Relaxed structures: Pm-3m Rb3AuO(100) on Fm-3m RbF(100)

2 cells of Rb3AuO(100) on 4 of RbF(100), with [001] along [001]; the film is strained by +2.3% and +2.3% in the plane and −0.6% along its normal. The learned potential PET-MAD placed the film on the substrate, for up to three pairs of terminations. DFT then relaxed up to 6 Å on each side of the interface, with the rest of the substrate held and the rest of the film rigid, and the same atoms of each slab alone.

The interface (10 Au, 28 F, 10 O and 58 Rb atoms), relaxed in r2SCAN+rVV10:
106
Lattice="3.9514 3.9514 0 -7.9028 7.9028 0 0 0 60.48" pbc="T T F"
Rb 0 0.001 7.08
F 1.975 1.975 7.133
Rb -3.951 3.952 7.08
Rb 0 3.952 7.08
F -1.976 5.926 7.133
F 1.975 5.926 7.133
Rb -3.951 7.904 7.08
F -1.976 9.878 7.133
F 0.001 0.005 9.855
Rb -1.966 1.984 9.885
Rb 1.985 1.984 9.885
F -3.951 3.956 9.855
F 0.001 3.956 9.855
Rb -5.917 5.936 9.885
Rb -1.966 5.936 9.885
F -3.951 7.907 9.855
Rb 0 0 12.68
F -1.976 1.976 12.68
F 1.976 1.976 12.68
Rb -3.951 3.951 12.68
Rb 0 3.951 12.68
F -5.927 5.927 12.68
F -1.976 5.927 12.68
Rb -3.951 7.903 12.68
F 0 0 15.474
Rb -1.976 1.976 15.474
Rb 1.976 1.976 15.474
F -3.951 3.951 15.474
F 0 3.951 15.474
Rb -5.927 5.927 15.474
Rb -1.976 5.927 15.474
F -3.951 7.903 15.474
Rb 0 0 18.268
F -1.976 1.976 18.268
F 1.976 1.976 18.268
Rb -3.951 3.951 18.268
Rb 0 3.951 18.268
F -5.927 5.927 18.268
F -1.976 5.927 18.268
Rb -3.951 7.903 18.268
Rb -1.976 5.932 21.043
Rb -5.962 5.967 21.048
F -0.024 0.028 21.069
Rb -1.968 1.971 21.089
F -3.954 3.959 21.067
F 0.004 3.951 21.105
F -3.942 7.898 21.103
Rb -5.915 9.87 21.102
Rb 0.009 3.946 23.817
Rb -4.012 4.016 23.787
F -5.91 5.917 23.782
F -1.948 5.904 23.832
Rb -3.925 7.883 23.853
F -5.914 9.871 23.918
F -2.083 2.086 23.953
Rb -7.891 7.896 24.063
O -0.38 0.384 26.741
Rb -2.117 2.118 26.733
Rb -5.884 9.841 26.666
Rb -4.341 4.347 29.145
Au -0.441 4.396 29.088
Rb -7.528 7.537 29.094
Au -4.054 8.014 29.541
Rb -2.149 2.153 31.5
Rb 1.685 2.274 31.629
O -0.2 0.208 31.728
O -4.17 4.177 31.686
Rb -2.125 6.084 31.834
Rb -6.133 6.142 32.037
Rb -0.192 0.196 34.432
Rb -4.144 4.148 34.432
Au -0.192 4.148 34.432
Au -4.144 8.099 34.432
O -0.192 0.196 37.147
Rb -2.168 2.172 37.147
Rb 1.784 2.172 37.147
O -4.144 4.148 37.147
Rb -6.119 6.123 37.147
Rb -2.168 6.123 37.147
Rb -0.192 0.196 39.861
Rb -4.144 4.148 39.861
Au -0.192 4.148 39.861
Au -4.144 8.099 39.861
O -0.192 0.196 42.575
Rb -2.168 2.172 42.575
Rb 1.784 2.172 42.575
O -4.144 4.148 42.575
Rb -6.119 6.123 42.575
Rb -2.168 6.123 42.575
Rb -0.192 0.196 45.29
Rb -4.144 4.148 45.29
Au -0.192 4.148 45.29
Au -4.144 8.099 45.29
Rb -2.173 2.181 47.678
Rb 1.824 2.14 47.879
O -4.138 4.156 48.029
O -0.211 0.228 48.054
Rb -2.259 6.225 48.101
Rb -6.097 6.105 48.151
Au -0.088 4.052 50.246
Rb -0.395 0.4 50.587
Rb -3.53 3.54 50.635
Au -4.381 8.343 50.579
Rb -2.025 9.927 52.769
O -0.317 8.214 53.023
Rb -1.816 5.776 53.328

The strained slab of Pm-3m Rb3AuO(100) alone (10 Au, 10 O and 30 Rb atoms), relaxed in r2SCAN+rVV10:
50
Lattice="3.9514 3.9514 0 -7.9028 7.9028 0 0 0 40.32" pbc="T T F"
Rb -5.808 9.767 6.695
O 3.611 4.29 7.027
Rb -2.04 2.044 7.269
Rb -7.489 7.498 9.374
Rb -4.364 4.37 9.454
Au -0.463 4.421 9.457
Au -4.046 8.006 9.81
Rb -2.162 2.169 11.852
Rb 1.673 2.287 11.877
O -0.206 0.215 12.009
O -4.181 4.191 11.989
Rb -2.146 6.105 12.141
Rb -6.147 6.154 12.341
Rb -0.209 0.212 14.73
Rb -4.161 4.164 14.73
Au -0.209 4.164 14.73
Au -4.161 8.115 14.73
O -0.209 0.212 17.445
Rb -2.185 2.188 17.445
Rb 1.766 2.188 17.445
O -4.161 4.164 17.445
Rb -6.136 6.139 17.445
Rb -2.185 6.139 17.445
Rb -0.209 0.212 20.159
Rb -4.161 4.164 20.159
Au -0.209 4.164 20.159
Au -4.161 8.115 20.159
O -0.209 0.212 22.874
Rb -2.185 2.188 22.874
Rb 1.766 2.188 22.874
O -4.161 4.164 22.874
Rb -6.136 6.139 22.874
Rb -2.185 6.139 22.874
Rb -0.209 0.212 25.588
Rb -4.161 4.164 25.588
Au -0.209 4.164 25.588
Au -4.161 8.115 25.588
Rb -2.191 2.197 27.976
Rb 1.807 2.156 28.177
O -4.155 4.172 28.327
O -0.228 0.244 28.352
Rb -6.114 6.121 28.449
Rb -2.277 6.241 28.399
Au -0.105 4.068 30.544
Rb -0.412 0.416 30.885
Rb -3.547 3.556 30.933
Au -4.398 8.359 30.877
Rb -2.042 9.942 33.068
O -0.334 8.23 33.321
Rb -1.833 5.792 33.627

The interface (10 Au, 28 F, 10 O and 58 Rb atoms), relaxed in r2SCAN+rVV10:
106
Lattice="3.9514 3.9514 0 -7.9028 7.9028 0 0 0 60.48" pbc="T T F"
Rb 0 0.001 7.111
Rb -3.951 3.952 7.111
Rb 0 3.952 7.111
Rb -3.951 7.904 7.111
F 1.975 1.975 7.164
F -1.976 5.926 7.164
F 1.975 5.926 7.164
F -1.976 9.878 7.164
F 0.001 0.005 9.886
Rb -1.966 1.984 9.916
Rb 1.985 1.984 9.916
F -3.951 3.956 9.886
F 0.001 3.956 9.886
Rb -5.917 5.936 9.916
Rb -1.966 5.936 9.916
F -3.951 7.907 9.886
Rb 0 0 12.711
F -1.976 1.976 12.711
F 1.976 1.976 12.711
Rb -3.951 3.951 12.711
Rb 0 3.951 12.711
F -5.927 5.927 12.711
F -1.976 5.927 12.711
Rb -3.951 7.903 12.711
F 0 0 15.505
Rb -1.976 1.976 15.505
Rb 1.976 1.976 15.505
F -3.951 3.951 15.505
F 0 3.951 15.505
Rb -5.927 5.927 15.505
Rb -1.976 5.927 15.505
F -3.951 7.903 15.505
Rb 0 0 18.299
F -1.976 1.976 18.299
F 1.976 1.976 18.299
Rb -3.951 3.951 18.299
Rb 0 3.951 18.299
F -5.927 5.927 18.299
F -1.976 5.927 18.299
Rb -3.951 7.903 18.299
F -0.022 7.826 21.046
F 0.014 0.03 21.148
Rb -1.914 2.002 21.125
F 0.084 3.955 21.082
Rb -2.009 5.865 21.079
F -3.911 7.854 21.147
Rb -5.839 9.833 21.113
Rb -1.981 9.873 21.078
Rb 0.212 3.97 23.77
F -1.996 5.631 23.821
Rb -0.192 7.816 23.76
F -1.99 9.861 23.759
F -5.828 9.877 23.859
F -1.868 2.087 24.046
Rb -7.787 7.889 23.979
Rb -3.9 7.803 24.108
Rb -1.985 3.919 26.437
Au -1.455 7.373 26.929
Rb -3.543 9.54 28.629
O -1.556 3.579 28.974
Rb -3.741 5.738 29.027
O -5.621 7.661 29.099
Rb 0.387 1.654 29.37
Rb 0.268 5.696 29.351
Rb -1.724 3.746 31.763
Au 2.255 3.732 31.837
Rb -5.508 7.621 31.76
Au -1.617 7.605 31.823
Rb 0.329 1.711 34.462
O -1.646 3.687 34.462
Rb -3.622 5.663 34.462
Rb 0.329 5.663 34.462
O -5.598 7.638 34.462
Rb -3.622 9.614 34.462
Rb -1.646 3.687 37.176
Au 2.305 3.687 37.176
Rb -5.598 7.638 37.176
Au -1.646 7.638 37.176
Rb 0.329 1.711 39.891
O -1.646 3.687 39.891
Rb -3.622 5.663 39.891
Rb 0.329 5.663 39.891
O -5.598 7.638 39.891
Rb -3.622 9.614 39.891
Rb -1.646 3.687 42.605
Au 2.305 3.687 42.605
Rb -5.598 7.638 42.605
Au -1.646 7.638 42.605
Rb 0.329 1.711 45.32
O -1.646 3.687 45.32
Rb -3.622 5.663 45.32
Rb 0.329 5.663 45.32
O -5.598 7.638 45.32
Rb -3.622 9.614 45.32
Au -1.715 7.699 47.899
Rb -1.525 3.535 48.03
Au 2.338 3.643 48.021
Rb -5.681 7.711 48.011
Rb -3.54 5.562 50.222
Rb -3.638 9.627 50.44
O -1.644 3.698 50.701
O -5.445 7.484 50.821
Rb 0.26 1.774 50.88
Rb 0.437 5.556 51.356
Au 2.721 3.266 53.098
Rb -5.709 7.742 53.345

The strained slab of Pm-3m Rb3AuO(100) alone (10 Au, 10 O and 30 Rb atoms), relaxed in r2SCAN+rVV10:
50
Lattice="3.9514 3.9514 0 -7.9028 7.9028 0 0 0 40.32" pbc="T T F"
Rb -1.754 3.795 6.724
Au -1.213 7.206 7.021
Rb -3.458 9.453 8.719
Rb -3.654 5.697 9.147
O -1.451 3.494 9.229
O -5.541 7.591 9.362
Rb 0.355 5.638 9.616
Rb 0.474 1.562 9.807
Rb -1.687 3.727 12.027
Rb -5.397 7.427 12.015
Au -1.554 7.545 12.06
Au 2.273 3.719 12.168
Rb 0.371 1.674 14.732
O -1.605 3.649 14.732
Rb -3.581 5.625 14.732
Rb 0.371 5.625 14.732
O -5.556 7.601 14.732
Rb -3.581 9.577 14.732
Rb -1.605 3.649 17.446
Au 2.347 3.649 17.446
Rb -5.556 7.601 17.446
Au -1.605 7.601 17.446
Rb 0.371 1.674 20.16
O -1.605 3.649 20.16
Rb -3.581 5.625 20.16
Rb 0.371 5.625 20.16
O -5.556 7.601 20.16
Rb -3.581 9.577 20.16
Rb -1.605 3.649 22.875
Au 2.347 3.649 22.875
Rb -5.556 7.601 22.875
Au -1.605 7.601 22.875
Rb 0.371 1.674 25.59
O -1.605 3.649 25.59
Rb -3.581 5.625 25.59
Rb 0.371 5.625 25.59
O -5.556 7.601 25.59
Rb -3.581 9.577 25.59
Au -1.674 7.662 28.169
Rb -1.483 3.497 28.299
Au 2.379 3.606 28.291
Rb -5.639 7.674 28.281
Rb -3.499 5.524 30.492
Rb -3.597 9.589 30.709
O -1.603 3.661 30.971
Rb 0.301 1.736 31.15
O -5.404 7.446 31.091
Rb 0.478 5.519 31.626
Au 2.763 3.228 33.367
Rb -5.668 7.704 33.614
